Computed properties of HgSnAs2 (Cm)

This crystal was built from HgSnAs2 (I-42d; itself a constructed crystal) by rearranging the Sn and Hg atoms into a pattern of space group R3m.

VASP relaxed the cell in r2SCAN, with PBE PAW potentials (As, Sn_d, Hg), a 450 eV cutoff, Gaussian smearing of 0.1 eV. That geometry also served for the hybrid HSE06 (VASP). A copy was also relaxed with PBEsol (VASP) and the machine-learned potential PET-MAD-S 1.6.

Computing times, on virtual CPUs of a shared Intel Xeon server
Method | k-points | One run
r2SCAN (VASP) | 10×10×5 | not given
r2SCAN (GPAW) | 10×10×5 | 8 min on 8 CPUs
PBEsol (VASP) | 10×10×5 | not given
MS-B86bl (VASP) | 10×10×5 | not given
HSE06 (VASP) | 8×8×4 | not given
HSEsol (VASP) | 8×8×4 | not given
PET-MAD-S 1.6 | n/a | under 1 s on 1 CPU
One run is the wall time to compute the 4-atom cell from scratch, at fixed geometry with those k-points, plus any analysis of its bands, orbitals and charges, which differs between methods. HSE06 (VASP) takes its exact exchange from every second k-point along each axis. HSEsol (VASP) takes its exact exchange from every second k-point along each axis.

To within 0.02 Å, the relaxed crystal has the higher symmetry R3m. In a test of crystals so near a higher symmetry, about one in twenty had stopped over 1 meV per atom short of its minimum. The Fermi velocity is from interpolated bands, which at times puts it 10 to 20% too low. HSE06 tends to make a metal's bands too wide and its moments too large, so a GGA is often nearer to measurement. The density of states is a broadened average over interpolated bands, and can be 20% or more from the value at the Fermi level itself.

Monoclinic, Cm (No. 8), with a = 7.541 Å, b = 4.366 Å, c = 7.460 Å, β = 109.7°
As 2a (0.877, 0, 0.631), 2a (0.369, 0, 0.109)
Sn 2a (0.492, 0, 0.478)
Hg 2a (0.010, 0, 0.032)

At 0 K, PET-MAD-S 1.6 finds no imaginary vibration in a supercell of 16 atoms.

Property | r2SCAN | HSE06 | PBEsol | PET-MAD-S 1.6
Formation energy (eV/atom) | 0.003 | n/a | 0.043 | −0.010
Volume per atom (Å³) | 28.91 | n/a | 28.48 | 28.76
Bulk modulus (GPa) | n/a | n/a | n/a | 55
Density of states at E_F (states/eV per atom) | 0.19 | 0.12 | 0.22 | n/a
Mean Fermi velocity (10⁵ m/s) | 4.1 | n/a | 4.5 | n/a

It has no band gap in r2SCAN. It has none in HSE06 or HSEsol either.